Relaxed structures from a DFT study of the aqueous cleavage of the Si-N bond of Si(NHSiH3)2F-NHSiH3 (a cluster model of silicon nitride) by H3PO4; 3 further explicit waters

They can include metastable forms and fragments. Learned potentials proposed many of the starting structures.

The reactants' complex (1 F, 21 H, 3 N, 7 O, 1 P and 4 Si atoms, singlet), relaxed in B3LYP-D4 in a continuum of water:
37
pbc="F F F"
F -1.44 3.027 -0.025
Si -0.581 1.742 0.498
N 0.649 1.37 -0.606
Si 2.215 2.092 -0.773
N 0.025 2.251 2.009
Si 1.128 1.448 3.083
N -1.662 0.412 0.652
Si -2.735 0.18 2.013
O -0.155 -2.994 -1.684
P 0.425 -2.11 -2.854
O -0.179 -0.662 -2.662
O 1.962 -1.899 -2.625
O 0.151 -2.733 -4.166
O 2.647 -1.399 -0.183
O -2.712 -0.451 -2.053
O 0.071 -1.871 0.669
H 0.445 0.627 -1.284
H 2.854 1.521 -1.981
H 3.079 1.837 0.408
H 2.114 3.568 -0.923
H -0.36 3.133 2.356
H 0.497 1.192 4.403
H 1.5 0.16 2.457
H 2.349 2.259 3.316
H -2.071 0.096 -0.24
H -3.518 1.398 2.345
H -1.944 -0.2 3.207
H -3.667 -0.916 1.659
H -0.101 -2.59 -0.759
H -1.173 -0.611 -2.496
H 2.258 -1.682 -1.67
H 1.779 -1.528 0.269
H 3.218 -2.107 0.153
H -3.208 0.207 -2.565
H -3.223 -1.273 -2.128
H -0.117 -2.412 1.451
H -0.521 -1.079 0.728

The products' complex (1 F, 21 H, 3 N, 7 O, 1 P and 4 Si atoms, singlet), relaxed in B3LYP-D4 in a continuum of water:
37
pbc="F F F"
F 1.708 -2.431 -1.786
Si 0.665 -1.644 -0.827
N -0.574 -2.635 -0.252
Si -0.588 -3.679 1.134
N 1.64 -1.012 0.406
Si 3.353 -0.726 0.41
N 0.875 2.394 0.967
Si 0.185 4.035 1.347
O -0.295 1.88 -2.448
P -0.905 0.747 -1.686
O -2.262 0.338 -2.398
O 0.028 -0.549 -1.877
O -1.114 0.939 -0.2
O -2.97 -0.405 1.223
O -3.394 -1.683 -1.132
O 2.18 2.551 -1.514
H -3.388 -1.313 -0.21
H 0.811 -4.038 1.466
H -1.205 -3.025 2.319
H -1.368 -4.903 0.829
H 1.146 -0.713 1.248
H 4.134 -1.948 0.733
H 3.783 -0.248 -0.928
H 3.64 0.309 1.431
H 1.353 1.951 1.762
H 1.316 4.887 1.76
H -0.794 3.831 2.43
H -0.441 4.489 0.092
H -1.475 -2.537 -0.731
H -2.744 -0.433 -1.963
H 0.111 1.742 0.631
H -2.522 -0.959 1.88
H 1.548 2.435 0.16
H -2.246 0.092 0.761
H -4.319 -1.889 -1.335
H 1.324 2.299 -1.946
H 2.803 1.85 -1.757

An intermediate (1 F, 21 H, 3 N, 7 O, 1 P and 4 Si atoms, singlet), relaxed in B3LYP-D4 in a continuum of water:
37
pbc="F F F"
F 0.954 -1.234 1.738
Si 0.854 -0.679 0.12
N 0.663 0.108 -1.696
Si 1.367 1.758 -1.938
N -0.359 -1.886 -0.233
Si -0.477 -3.39 0.653
N 2.542 -0.918 -0.103
Si 3.676 -1.416 1.109
O 0.852 1.684 3
P -0.155 1.603 1.921
O -1.472 0.888 2.419
O -0.535 3.041 1.421
O 0.285 0.846 0.623
O -2.693 -0.428 0.494
O -2.194 3.31 -0.536
O -2.176 0.918 -1.84
H 1.013 -0.547 -2.405
H 1.773 1.842 -3.359
H 0.321 2.749 -1.642
H 2.544 1.916 -1.065
H -0.628 -1.987 -1.212
H -1.145 -3.195 1.961
H 0.837 -4.04 0.881
H -1.313 -4.298 -0.172
H 2.951 -0.764 -1.022
H 3.422 -2.782 1.632
H 3.723 -0.489 2.267
H 5.014 -1.415 0.461
H -0.354 0.204 -1.88
H -2.218 2.478 -1.073
H -2.547 0.394 -1.093
H -3.1 3.43 -0.21
H -2.784 0.79 -2.583
H -3.459 -0.976 0.724
H -1.205 3.113 0.653
H -1.955 -1.055 0.271
H -2.022 0.426 1.712

An intermediate (1 F, 21 H, 3 N, 7 O, 1 P and 4 Si atoms, singlet), relaxed in B3LYP-D4 in a continuum of water:
37
pbc="F F F"
F -1.906 0.288 -0.417
Si -0.287 0.551 -0.406
N -0.274 -0.153 -2.231
Si 1.347 -0.553 -2.941
N 0.316 2.082 -0.865
Si 1.218 3.339 -0.072
N -0.483 0.981 1.475
Si -1.763 2.143 1.997
O 2.199 -1.797 1.711
P 0.88 -1.897 1.012
O 0.904 -3.171 0.059
O 0.762 -0.683 -0.032
O -0.367 -1.873 1.863
O -2.692 -2.616 0.694
O -1.212 -2.858 -1.561
O 2.276 0.909 2.475
H -0.8 -1.047 -2.169
H 1.664 -1.942 -2.575
H 2.338 0.405 -2.418
H 1.213 -0.411 -4.408
H 0.279 2.257 -1.871
H 2.665 3.02 0.038
H 0.701 3.558 1.299
H 1.059 4.577 -0.87
H 0.45 1.199 1.877
H -1.28 2.823 3.217
H -2.967 1.337 2.277
H -2.008 3.109 0.91
H -0.822 0.442 -2.865
H 0.146 -3.172 -0.596
H -1.87 -2.359 1.188
H -2.968 -3.46 1.081
H -0.693 0.055 1.896
H -1.889 -2.834 -0.834
H -1.492 -3.557 -2.17
H 2.363 -0.044 2.236
H 2.996 1.351 2

An intermediate (1 F, 21 H, 3 N, 7 O, 1 P and 4 Si atoms, singlet), relaxed in B3LYP-D4 in a continuum of water:
37
pbc="F F F"
F 2.397 1.548 -0.437
Si 0.925 0.91 0.193
N 0.378 2.47 0.668
Si -1.098 2.888 1.469
N 1.796 -0.281 1.073
Si 3.501 -0.57 1.033
N 0.496 0.455 -1.586
Si -0.292 1.777 -2.553
O -0.683 0.26 0.704
P -1.493 -1.05 0.544
O -1.231 -1.681 -0.792
O -2.996 -0.692 0.805
O -1.203 -1.996 1.758
O 0.791 -3.611 1.557
O 1.097 -3.115 -1.088
O -4.149 0.93 -0.868
H 1.042 3.231 0.537
H -1.294 2.194 2.766
H -2.308 2.663 0.642
H -1.015 4.348 1.749
H 1.264 -0.912 1.667
H 4.308 0.558 1.567
H 4.005 -0.879 -0.33
H 3.749 -1.757 1.894
H -0.121 -0.383 -1.577
H -1.562 2.097 -1.883
H 0.643 2.915 -2.583
H -0.515 1.226 -3.906
H -3.422 -0.06 0.137
H 0.237 -2.629 -1.085
H -3.626 1.746 -0.922
H 1.36 0.16 -2.06
H 1.037 -3.511 0.6
H 1.57 -3.325 2.059
H -0.392 -2.618 1.687
H -4.154 0.577 -1.773
H 0.958 -3.881 -1.664

An intermediate (1 F, 21 H, 3 N, 7 O, 1 P and 4 Si atoms, singlet), relaxed in B3LYP-D4 in a continuum of water:
37
pbc="F F F"
F 0.251 1.579 2.668
Si 0.172 0.627 1.243
N -1.043 -0.409 1.903
Si -1.87 -1.778 1.267
N 1.875 0.199 1.311
Si 2.534 -1.377 0.968
N -0.27 2.029 0.287
Si -0.283 3.65 0.917
O 0.51 -1.903 -2.429
P 0.041 -0.541 -1.856
O 0.961 0.535 -2.496
O 0.092 -0.511 -0.345
O -1.403 -0.311 -2.388
O 2.819 1.48 -1.043
O -0.736 -4.028 -1.734
O -2.742 1.36 -0.982
H -1.303 -0.169 2.859
H -0.986 -2.932 0.95
H -2.811 -2.23 2.328
H -2.669 -1.494 0.05
H 2.34 0.645 2.105
H 3.797 -1.493 1.742
H 1.638 -2.49 1.365
H 2.86 -1.538 -0.468
H -0.005 2.012 -0.698
H -1.345 3.827 1.935
H 1.009 4.097 1.5
H -0.585 4.544 -0.232
H -0.014 -2.741 -2.148
H 1.747 0.918 -1.935
H -3.381 0.899 -0.416
H 2.558 1.144 -0.142
H 2.739 2.445 -0.991
H -1.633 -4.061 -2.104
H -0.866 -3.995 -0.77
H -2.016 1.657 -0.375
H -1.983 0.35 -1.847
